Relaxed crystal structures

Nb7Mo4ReO32 (P1), relaxed in HSE06:
{"group": "P1", "cell": {"a": 7.654, "b": 7.949, "c": 10.229, "alpha": 89.51, "beta": 79.13, "gamma": 89.84}, "sites": [["Re", "1a", 0.1902, 0.0699, 0.2497], ["Nb", "1a", 0.6885, 0.0684, 0.2642], ["Nb", "1a", 0.1844, 0.5837, 0.2616], ["Nb", "1a", 0.6836, 0.5667, 0.264], ["Nb", "1a", 0.0015, 0.0008, -0.0073], ["Nb", "1a", 0.5077, -0.0008, 0], ["Nb", "1a", 0.0002, 0.502, 0], ["Nb", "1a", 0.5, 0.5001, 0.0006], ["Mo", "1a", 0.1336, 0.0775, 0.6181], ["Mo", "1a", 0.6249, 0.0795, 0.6313], ["Mo", "1a", 0.1314, 0.5775, 0.6312], ["Mo", "1a", 0.635, 0.5754, 0.6326], ["O", "1a", 0.0572, 0.0345, 0.8139], ["O", "1a", 0.5554, 0.0344, 0.8179], ["O", "1a", 0.0508, 0.5309, 0.8125], ["O", "1a", 0.5482, 0.5301, 0.8145], ["O", "1a", 0.1226, 0.291, 0.6231], ["O", "1a", 0.6024, 0.2919, 0.6304], ["O", "1a", 0.1028, 0.7892, 0.6283], ["O", "1a", 0.6243, 0.788, 0.6351], ["O", "1a", 0.1581, 0.0449, 0.4413], ["O", "1a", 0.645, 0.0345, 0.4483], ["O", "1a", 0.1428, 0.5412, 0.4439], ["O", "1a", 0.639, 0.54, 0.4505], ["O", "1a", 0.1852, 0.2812, 0.2586], ["O", "1a", 0.686, 0.2912, 0.2625], ["O", "1a", 0.1861, 0.8056, 0.261], ["O", "1a", 0.6852, 0.787, 0.2589], ["O", "1a", 0.2382, 0.0325, 0.0552], ["O", "1a", 0.7416, 0.0321, 0.0478], ["O", "1a", 0.2377, 0.5335, 0.0514], ["O", "1a", 0.7382, 0.5301, 0.0498], ["O", "1a", 0.3593, 0.0395, 0.6334], ["O", "1a", 0.853, 0.0569, 0.6297], ["O", "1a", 0.3548, 0.5575, 0.6308], ["O", "1a", 0.8572, 0.5364, 0.6306], ["O", "1a", 0.4496, 0.0329, 0.2172], ["O", "1a", 0.9468, 0.0324, 0.2203], ["O", "1a", 0.4433, 0.5389, 0.2153], ["O", "1a", 0.9497, 0.5401, 0.2151], ["O", "1a", 0.4963, 0.279, 0.0061], ["O", "1a", 1.003, 0.2807, 0.005], ["O", "1a", 0.4995, 0.7776, 0.0026], ["O", "1a", 1.0032, 0.7782, 0.0002]]}

OsNb8Mo3O32 (P1), relaxed in HSE06:
{"group": "P1", "cell": {"a": 7.623, "b": 7.951, "c": 10.255, "alpha": 89.62, "beta": 79.3, "gamma": 89.97}, "sites": [["Os", "1a", 0.1165, 0.0698, 0.6315], ["Nb", "1a", 0.187, 0.0659, 0.2626], ["Nb", "1a", 0.6861, 0.0684, 0.2633], ["Nb", "1a", 0.1835, 0.5661, 0.2635], ["Nb", "1a", 0.6835, 0.5676, 0.2632], ["Nb", "1a", 0.002, -0.0008, 0.0002], ["Nb", "1a", 0.5027, 0, -0.0011], ["Nb", "1a", -0.0004, 0.4994, -0.0014], ["Nb", "1a", 0.4996, 0.5009, -0.0014], ["Mo", "1a", 0.6151, 0.0847, 0.6316], ["Mo", "1a", 0.1294, 0.5842, 0.6315], ["Mo", "1a", 0.6343, 0.5787, 0.6318], ["O", "1a", 0.0581, 0.0296, 0.8127], ["O", "1a", 0.5516, 0.0355, 0.8155], ["O", "1a", 0.0507, 0.5346, 0.8116], ["O", "1a", 0.5474, 0.5349, 0.813], ["O", "1a", 0.1231, 0.2859, 0.6315], ["O", "1a", 0.5926, 0.2969, 0.6306], ["O", "1a", 0.0987, 0.7976, 0.6312], ["O", "1a", 0.6287, 0.7914, 0.6322], ["O", "1a", 0.1457, 0.0339, 0.45], ["O", "1a", 0.6468, 0.0383, 0.4468], ["O", "1a", 0.1394, 0.5378, 0.4512], ["O", "1a", 0.6396, 0.5412, 0.4493], ["O", "1a", 0.1841, 0.287, 0.2657], ["O", "1a", 0.686, 0.29, 0.2603], ["O", "1a", 0.1829, 0.7871, 0.2632], ["O", "1a", 0.6865, 0.7885, 0.2589], ["O", "1a", 0.2391, 0.0324, 0.0512], ["O", "1a", 0.7404, 0.0319, 0.0476], ["O", "1a", 0.2366, 0.5304, 0.0502], ["O", "1a", 0.7384, 0.5314, 0.048], ["O", "1a", 0.3588, 0.0432, 0.6303], ["O", "1a", 0.8485, 0.0723, 0.6325], ["O", "1a", 0.3539, 0.5671, 0.6309], ["O", "1a", 0.8563, 0.5367, 0.6318], ["O", "1a", 0.4487, 0.0357, 0.2135], ["O", "1a", 0.9493, 0.0356, 0.2113], ["O", "1a", 0.4461, 0.5363, 0.213], ["O", "1a", 0.9472, 0.5347, 0.2119], ["O", "1a", 0.4994, 0.2801, 0.0011], ["O", "1a", 1.0016, 0.2785, -0.0041], ["O", "1a", 0.4995, 0.7787, 0.0007], ["O", "1a", 1.0017, 0.7785, -0.0012]]}

Nb11Mo6ReO48 (P1), relaxed in HSE06:
{"group": "P1", "cell": {"a": 11.509, "b": 7.964, "c": 10.219, "alpha": 89.54, "beta": 79.09, "gamma": 89.83}, "sites": [["Re", "1a", 0.1262, 0.07, 0.2489], ["Nb", "1a", 0.4573, 0.0689, 0.2635], ["Nb", "1a", 0.7921, 0.0683, 0.2627], ["Nb", "1a", 0.1229, 0.5851, 0.261], ["Nb", "1a", 0.4563, 0.5675, 0.2633], ["Nb", "1a", 0.7888, 0.5673, 0.2633], ["Nb", "1a", -0.0005, 0.0009, -0.0076], ["Nb", "1a", 0.338, -0.0007, 0.0002], ["Nb", "1a", 0.6684, -0.0015, -0.0002], ["Nb", "1a", 0.0002, 0.502, -0.0003], ["Nb", "1a", 0.3332, 0.4998, 0.0007], ["Nb", "1a", 0.6667, 0.4991, 0.0004], ["Mo", "1a", 0.092, 0.0786, 0.6179], ["Mo", "1a", 0.4187, 0.0802, 0.6317], ["Mo", "1a", 0.7563, 0.0782, 0.631], ["Mo", "1a", 0.0894, 0.5775, 0.6305], ["Mo", "1a", 0.4238, 0.5777, 0.6328], ["Mo", "1a", 0.7572, 0.5771, 0.6319], ["O", "1a", 0.0384, 0.0348, 0.8131], ["O", "1a", 0.3689, 0.0363, 0.8178], ["O", "1a", 0.7019, 0.0318, 0.8135], ["O", "1a", 0.0346, 0.5315, 0.812], ["O", "1a", 0.365, 0.53, 0.8145], ["O", "1a", 0.7017, 0.5334, 0.8139], ["O", "1a", 0.0796, 0.2913, 0.6231], ["O", "1a", 0.4077, 0.2927, 0.6304], ["O", "1a", 0.7426, 0.2903, 0.6316], ["O", "1a", 0.0744, 0.7895, 0.6281], ["O", "1a", 0.4104, 0.7894, 0.635], ["O", "1a", 0.7457, 0.7895, 0.6318], ["O", "1a", 0.107, 0.0449, 0.4419], ["O", "1a", 0.4308, 0.0363, 0.448], ["O", "1a", 0.7601, 0.0361, 0.4497], ["O", "1a", 0.0957, 0.5417, 0.4434], ["O", "1a", 0.429, 0.5399, 0.4502], ["O", "1a", 0.7593, 0.5378, 0.4499], ["O", "1a", 0.1222, 0.2805, 0.2592], ["O", "1a", 0.4546, 0.2902, 0.2615], ["O", "1a", 0.7921, 0.2896, 0.2614], ["O", "1a", 0.1233, 0.8065, 0.2614], ["O", "1a", 0.4582, 0.7875, 0.259], ["O", "1a", 0.7879, 0.7873, 0.2601], ["O", "1a", 0.158, 0.0322, 0.055], ["O", "1a", 0.4935, 0.0309, 0.0481], ["O", "1a", 0.8269, 0.0322, 0.0468], ["O", "1a", 0.1582, 0.534, 0.0517], ["O", "1a", 0.4914, 0.5302, 0.0489], ["O", "1a", 0.8263, 0.5302, 0.0491], ["O", "1a", 0.2414, 0.0457, 0.6332], ["O", "1a", 0.5679, 0.0502, 0.6331], ["O", "1a", 0.9059, 0.051, 0.6284], ["O", "1a", 0.2376, 0.5515, 0.6295], ["O", "1a", 0.5717, 0.5481, 0.634], ["O", "1a", 0.9057, 0.5446, 0.6293], ["O", "1a", 0.2993, 0.0325, 0.2176], ["O", "1a", 0.6328, 0.0375, 0.2119], ["O", "1a", 0.963, 0.0321, 0.2203], ["O", "1a", 0.2954, 0.5407, 0.2156], ["O", "1a", 0.6312, 0.5348, 0.2132], ["O", "1a", 0.9663, 0.5414, 0.2151], ["O", "1a", 0.3296, 0.2793, 0.0071], ["O", "1a", 0.6668, 0.2791, 0.0003], ["O", "1a", 0.0024, 0.2812, 0.005], ["O", "1a", 0.332, 0.7785, 0.0023], ["O", "1a", 0.6673, 0.7781, 0.0013], ["O", "1a", 0.0019, 0.779, 0.0001]]}

BiNb7Mo4O32 (P1), relaxed in HSE06:
{"group": "P1", "cell": {"a": 7.726, "b": 7.889, "c": 10.288, "alpha": 89.73, "beta": 79.39, "gamma": 89.9}, "sites": [["Bi", "1a", 0.1854, 0.0428, 0.26], ["Nb", "1a", 0.6859, 0.0656, 0.2641], ["Nb", "1a", 0.1854, 0.5438, 0.2664], ["Nb", "1a", 0.685, 0.5656, 0.2628], ["Nb", "1a", -0.0036, 0.0032, -0.0058], ["Nb", "1a", 0.5042, 0.0035, -0.0053], ["Nb", "1a", 0.0008, 0.5024, 0.0015], ["Nb", "1a", 0.5003, 0.5038, -0.0007], ["Mo", "1a", 0.1408, 0.0766, 0.6299], ["Mo", "1a", 0.6325, 0.0826, 0.6308], ["Mo", "1a", 0.1349, 0.5799, 0.6357], ["Mo", "1a", 0.6412, 0.5764, 0.6318], ["O", "1a", 0.0525, 0.0425, 0.8122], ["O", "1a", 0.5476, 0.0347, 0.8112], ["O", "1a", 0.0538, 0.5248, 0.8146], ["O", "1a", 0.5538, 0.5347, 0.813], ["O", "1a", 0.145, 0.2922, 0.6263], ["O", "1a", 0.5878, 0.2938, 0.6291], ["O", "1a", 0.0889, 0.7908, 0.6426], ["O", "1a", 0.6432, 0.792, 0.6325], ["O", "1a", 0.1218, 0.025, 0.4601], ["O", "1a", 0.648, 0.0361, 0.4488], ["O", "1a", 0.1447, 0.5452, 0.4524], ["O", "1a", 0.6418, 0.5417, 0.4499], ["O", "1a", 0.183, 0.2976, 0.2697], ["O", "1a", 0.6866, 0.2892, 0.2634], ["O", "1a", 0.1878, 0.782, 0.2606], ["O", "1a", 0.6842, 0.7887, 0.2601], ["O", "1a", 0.2383, 0.0296, 0.046], ["O", "1a", 0.7381, 0.0328, 0.045], ["O", "1a", 0.2388, 0.5306, 0.0486], ["O", "1a", 0.7381, 0.5311, 0.0496], ["O", "1a", 0.3582, 0.0264, 0.6279], ["O", "1a", 0.8515, 0.0802, 0.6378], ["O", "1a", 0.3572, 0.5761, 0.634], ["O", "1a", 0.8577, 0.5263, 0.6316], ["O", "1a", 0.4566, 0.0347, 0.2092], ["O", "1a", 0.9408, 0.0309, 0.2075], ["O", "1a", 0.4485, 0.5359, 0.2127], ["O", "1a", 0.9479, 0.5388, 0.2136], ["O", "1a", 0.499, 0.2801, -0.0002], ["O", "1a", 0.9983, 0.2791, 0.0059], ["O", "1a", 0.5015, 0.7803, -0.002], ["O", "1a", 0.9984, 0.7797, -0.0061]]}

Nb7Mo4ReO32 (P1), relaxed in HSE06:
{"group": "P1", "cell": {"a": 7.659, "b": 7.936, "c": 10.946, "alpha": 110.81, "beta": 79.98, "gamma": 90.01}, "sites": [["Re", "1a", 0.1913, 0.1935, 0.2498], ["Nb", "1a", 0.6882, 0.2005, 0.266], ["Nb", "1a", 0.1863, 0.7128, 0.2596], ["Nb", "1a", 0.6886, 0.6972, 0.2619], ["Nb", "1a", -0.002, 0.0015, -0.0023], ["Nb", "1a", 0.5062, 0, -0.0009], ["Nb", "1a", 0.0058, 0.4972, -0.007], ["Nb", "1a", 0.5035, 0.4995, 0.0015], ["Mo", "1a", 0.0788, 0.3868, 0.6185], ["Mo", "1a", 0.5789, 0.396, 0.6336], ["Mo", "1a", 0.1289, 0.8907, 0.6284], ["Mo", "1a", 0.6286, 0.8925, 0.6308], ["O", "1a", 0.0535, 0.4372, 0.8133], ["O", "1a", 0.55, 0.4404, 0.8185], ["O", "1a", 0.0508, 0.9402, 0.8115], ["O", "1a", 0.5436, 0.9403, 0.8145], ["O", "1a", 0.0973, 0.603, 0.6244], ["O", "1a", 0.5971, 0.609, 0.6332], ["O", "1a", 0.1107, 0.1021, 0.6248], ["O", "1a", 0.6046, 0.1056, 0.6326], ["O", "1a", 0.1355, 0.2662, 0.4414], ["O", "1a", 0.6488, 0.2606, 0.4483], ["O", "1a", 0.1393, 0.7605, 0.4428], ["O", "1a", 0.6389, 0.7627, 0.4495], ["O", "1a", 0.1906, 0.409, 0.2573], ["O", "1a", 0.688, 0.4211, 0.2612], ["O", "1a", 0.1878, 0.9364, 0.261], ["O", "1a", 0.689, 0.9169, 0.259], ["O", "1a", 0.2387, 0.0589, 0.0553], ["O", "1a", 0.741, 0.0547, 0.0467], ["O", "1a", 0.2402, 0.5593, 0.0511], ["O", "1a", 0.7415, 0.5552, 0.0495], ["O", "1a", 0.3534, 0.3653, 0.629], ["O", "1a", 0.8438, 0.3655, 0.6345], ["O", "1a", 0.3508, 0.8605, 0.6285], ["O", "1a", 0.8515, 0.8654, 0.6318], ["O", "1a", 0.4506, 0.1404, 0.218], ["O", "1a", 0.9486, 0.1404, 0.2154], ["O", "1a", 0.446, 0.6474, 0.2155], ["O", "1a", 0.9524, 0.648, 0.2161], ["O", "1a", 0.4982, 0.2794, 0.0062], ["O", "1a", 0.0062, 0.2786, 0.0028], ["O", "1a", 0.5004, 0.7808, 0.0033], ["O", "1a", 0.004, 0.7816, 0.0008]]}
